Relaxed structures from a DFT study of one Co atom on free-standing monolayer 1T-ZrS2 with two S vacancies, one in each face and as close as they can be

They can include metastable forms and reference structures, such as a clean host or a free molecule. Learned potentials proposed many of the starting structures, and made any amorphous part.

A slab (CoS30Zr16, net moment 1 μB), relaxed in r2SCAN+rVV10:
47
Lattice="14.7135 0 0 -7.3568 12.7423 0 0 0 17" pbc="T T F"
S 0.927 2.602 7.03
S 4.755 2.748 6.966
S 11.88 2.672 7.035
S -0.922 5.827 7.031
S 2.817 5.86 7.048
S -2.773 9.034 7.031
S 0.945 9.043 7.046
S 8.252 8.956 7.035
S -4.642 12.247 7.031
S -0.875 12.255 7.048
S 8.324 2.695 7.144
S 10.118 5.844 7.081
S 6.494 5.865 7.144
S 4.643 9.062 7.118
S 2.811 12.236 7.118
Zr 3.007 1.739 8.227
Zr -0.985 1.757 8.405
Zr -0.903 7.976 8.434
Zr -6.33 11.014 8.405
Zr -2.77 4.832 8.531
Zr 0.945 4.797 8.453
Zr -4.559 7.93 8.531
Zr 2.757 7.957 8.499
Zr -2.732 11.166 8.454
Zr 0.911 11.155 8.499
Zr 6.569 1.609 8.561
Zr 10.199 1.6 8.615
Zr 8.302 4.795 8.61
Zr 4.676 4.888 8.561
Zr 6.483 8.036 8.615
Zr 4.484 11.086 8.608
Co 6.508 12.254 9.518
S 4.538 0.584 9.855
S 2.772 3.642 9.855
S -0.858 3.688 9.948
S 0.915 6.893 9.91
S -0.932 10.092 9.91
S -4.594 10.158 9.948
S 8.274 0.499 10.007
S 12.011 0.59 10.02
S 6.452 3.728 10.015
S 10.175 3.754 10.023
S -2.702 6.937 9.952
S 4.567 6.919 10.007
S 8.336 6.939 10.023
S 2.726 10.071 10.034
S 6.514 10.11 10.02

A slab (CoS30Zr16, net moment 1 μB), relaxed in r2SCAN+rVV10:
47
Lattice="14.7135 0 0 -7.3568 12.7423 0 0 0 17" pbc="T T F"
S -4.208 12.352 6.747
S 8.177 8.767 6.834
S 4.787 2.752 7.083
S -2.767 8.958 7.124
S -0.962 5.745 7.237
S 6.417 5.728 7.198
S 10.083 5.725 7.232
S 2.729 5.754 7.24
S 0.887 9.008 7.212
S 4.493 9.023 7.193
S 2.723 12.237 7.243
S -0.786 12.261 7.167
S 11.841 2.621 7.25
S 8.291 2.652 7.296
S 0.806 2.42 7.355
Co 6.38 9.963 7.398
Zr -5.83 10.878 7.778
S 6.732 11.974 8.018
Zr 3.039 1.675 8.282
Zr -2.573 11.133 8.539
Zr 6.396 7.753 8.571
Zr 10.159 7.846 8.586
Zr -0.918 7.926 8.616
Zr 2.751 7.96 8.621
Zr 6.504 1.561 8.742
Zr 13.496 1.708 8.7
Zr 0.903 4.746 8.665
Zr 11.895 4.803 8.747
Zr 0.844 11.101 8.714
Zr 4.335 11.161 8.692
Zr 9.994 1.584 8.847
Zr 8.252 4.722 8.78
Zr 4.582 4.769 8.76
S -4.737 10.205 9.811
S 4.462 0.507 9.963
S 2.754 3.532 10.017
S 0.892 6.827 10.089
S -2.805 6.939 10.132
S 4.586 6.914 10.119
S 8.246 6.998 10.075
S -0.972 10.008 10.128
S 11.877 0.487 10.216
S -0.941 3.64 10.184
S 6.409 3.682 10.204
S 10.076 3.729 10.248
S 2.719 10.004 10.184
S 8.214 0.475 10.253

A slab (CoS30Zr16, net moment 3 μB), relaxed in r2SCAN+rVV10:
47
Lattice="14.7135 0 0 -7.3568 12.7423 0 0 0 17" pbc="T T F"
Co 6.375 10.327 6.812
S 4.746 2.716 6.935
S 11.92 2.615 6.971
S -0.933 5.833 7.006
S 0.934 9.013 7.033
S 8.236 9.024 7.024
S 0.899 2.526 7.079
S 8.304 2.65 7.095
S 2.802 5.836 7.05
S 10.08 5.845 7.062
S 6.466 5.866 7.112
S -2.813 9.045 7.072
S 4.568 9.021 7.099
S -0.934 12.2 7.086
S 2.867 12.141 7.161
S -4.81 12.21 7.257
Zr 3.024 1.741 8.264
Zr 13.645 1.762 8.421
Zr 0.943 4.799 8.416
Zr -0.943 7.957 8.433
Zr 10.095 1.558 8.526
Zr 11.901 4.852 8.476
Zr 2.732 7.953 8.545
Zr -2.777 11.139 8.543
Zr 0.897 11.123 8.486
Zr 6.539 1.58 8.559
Zr 8.291 4.774 8.574
Zr 4.652 4.853 8.558
Zr 6.423 7.93 8.61
Zr 10.121 7.947 8.582
Zr 8.232 10.928 8.665
Zr 4.568 11.077 8.782
S 4.542 0.581 9.901
S 12.065 0.55 9.948
S 2.742 3.642 9.863
S -0.9 3.671 9.891
S 0.875 6.844 9.905
S -0.936 10.061 9.937
S 8.302 0.488 10.017
S 6.447 3.705 9.989
S 10.159 3.703 9.959
S -2.738 6.876 9.985
S 8.282 6.871 10.016
S -4.575 10.046 10.038
S 2.683 10.003 10.046
S 4.566 6.883 10.057
S 6.429 10.043 10.188

A slab (CoS30Zr16, net moment 3 μB), relaxed in r2SCAN+rVV10:
47
Lattice="14.7135 0 0 -7.3568 12.7423 0 0 0 17" pbc="T T F"
S 0.919 2.604 7.031
S 4.749 2.748 6.968
S 11.87 2.674 7.038
S -0.93 5.827 7.033
S -2.782 9.033 7.033
S 0.938 9.043 7.045
S 8.245 8.953 7.038
S -4.648 12.246 7.031
S 8.317 2.696 7.148
S 10.11 5.844 7.085
S 2.811 5.86 7.05
S 6.487 5.865 7.148
S 4.638 9.062 7.119
S 2.804 12.238 7.119
S -0.883 12.257 7.05
Zr 3 1.739 8.227
Zr -0.994 1.759 8.406
Zr -0.909 7.977 8.435
Zr -6.337 11.013 8.406
Zr -2.778 4.833 8.535
Zr 0.937 4.797 8.454
Zr -4.566 7.93 8.535
Zr 2.751 7.958 8.498
Zr -2.74 11.166 8.454
Zr 0.905 11.156 8.498
Zr 6.56 1.609 8.564
Zr 10.192 1.601 8.62
Zr 8.293 4.795 8.615
Zr 4.667 4.887 8.564
Zr 6.477 8.036 8.62
Zr 4.48 11.088 8.607
Co 6.5 12.254 9.518
S 4.529 0.584 9.856
S 2.764 3.64 9.856
S 0.908 6.894 9.91
S -0.938 10.092 9.91
S 8.266 0.498 10.009
S 12.004 0.59 10.022
S -0.865 3.689 9.95
S 6.444 3.727 10.019
S 10.168 3.753 10.028
S -2.707 6.938 9.955
S 4.558 6.92 10.009
S 8.329 6.94 10.028
S 2.72 10.072 10.032
S 6.507 10.111 10.022
S -4.6 10.159 9.95

A slab (CoS30Zr16, net moment 3 μB), relaxed in r2SCAN+rVV10:
47
Lattice="14.7135 0 0 -7.3568 12.7423 0 0 0 17" pbc="T T F"
S 4.741 2.737 6.942
S 11.919 2.637 7.025
S -0.946 5.817 6.99
S 2.805 5.814 7.025
S -2.784 9.038 7.009
S 0.919 9.042 6.99
S -0.907 12.264 7.025
S 0.867 2.535 7.052
S 8.298 2.675 7.117
S 10.077 5.83 7.058
S 6.454 5.879 7.126
S 4.568 9.091 7.141
S 8.267 9.1 7.119
S -4.669 12.214 7.053
S 2.801 12.214 7.129
Co 6.408 10.216 7.629
Zr 2.979 1.704 8.203
Zr 0.942 4.81 8.407
Zr -0.924 7.945 8.401
Zr 13.65 1.778 8.457
Zr 11.889 4.868 8.494
Zr -4.6 7.979 8.489
Zr 2.747 7.967 8.452
Zr -2.694 11.136 8.453
Zr 0.835 11.115 8.472
Zr 6.505 1.586 8.557
Zr 10.058 1.581 8.573
Zr 4.629 4.822 8.569
Zr 8.275 4.774 8.605
Zr 6.434 7.86 8.695
Zr -6.226 11.093 8.654
Zr 4.332 11.132 8.8
S 2.723 3.605 9.843
S 4.504 0.555 9.856
S -0.902 3.688 9.908
S 0.874 6.845 9.872
S -2.733 6.901 9.943
S -0.95 10.048 9.924
S 6.467 10.191 9.932
S 8.264 0.486 10.016
S 12.045 0.582 9.973
S 6.429 3.693 10.007
S 10.144 3.725 9.994
S 4.51 6.873 10.036
S 8.338 6.885 10.034
S -4.463 10.04 10.019
S 2.574 9.967 10.058

A slab (S30Zr16), relaxed in r2SCAN+rVV10:
46
Lattice="14.7135 0 0 -7.3568 12.7423 0 0 0 17" pbc="T T F"
S 4.745 2.747 6.923
S 11.909 2.658 7.007
S -0.93 5.825 7.013
S 2.783 5.83 7.012
S 10.078 5.826 7.024
S -2.783 9.035 7.013
S 0.917 9.031 7.001
S 8.25 8.996 7.007
S -0.922 12.248 7.012
S 0.873 2.524 7.126
S 8.314 2.676 7.098
S 6.468 5.874 7.098
S -4.74 12.247 7.125
S 4.588 9.107 7.155
S 2.818 12.173 7.155
Zr 3.027 1.755 8.248
Zr -0.944 7.957 8.417
Zr 13.617 1.879 8.508
Zr 0.925 4.799 8.455
Zr 11.9 4.87 8.499
Zr 2.699 7.892 8.452
Zr 10.161 7.881 8.499
Zr 8.43 10.864 8.507
Zr 0.821 11.144 8.452
Zr -2.744 11.155 8.455
Zr 6.533 1.613 8.551
Zr 10.087 1.598 8.559
Zr 8.292 4.794 8.578
Zr 4.657 4.862 8.552
Zr 6.421 7.947 8.56
Zr 4.332 11.003 8.78
S 12.082 0.508 9.902
S 4.541 0.573 9.859
S 2.761 3.656 9.859
S 0.882 6.882 9.905
S -0.962 10.076 9.905
S 6.475 10.221 9.902
S 8.268 0.5 10.01
S 6.44 3.725 9.995
S 10.13 3.724 9.99
S -0.908 3.765 9.99
S -2.73 6.926 9.984
S 4.561 6.921 10.011
S 8.285 6.922 9.991
S -4.557 10.085 9.99
S 2.6 10.003 10.077
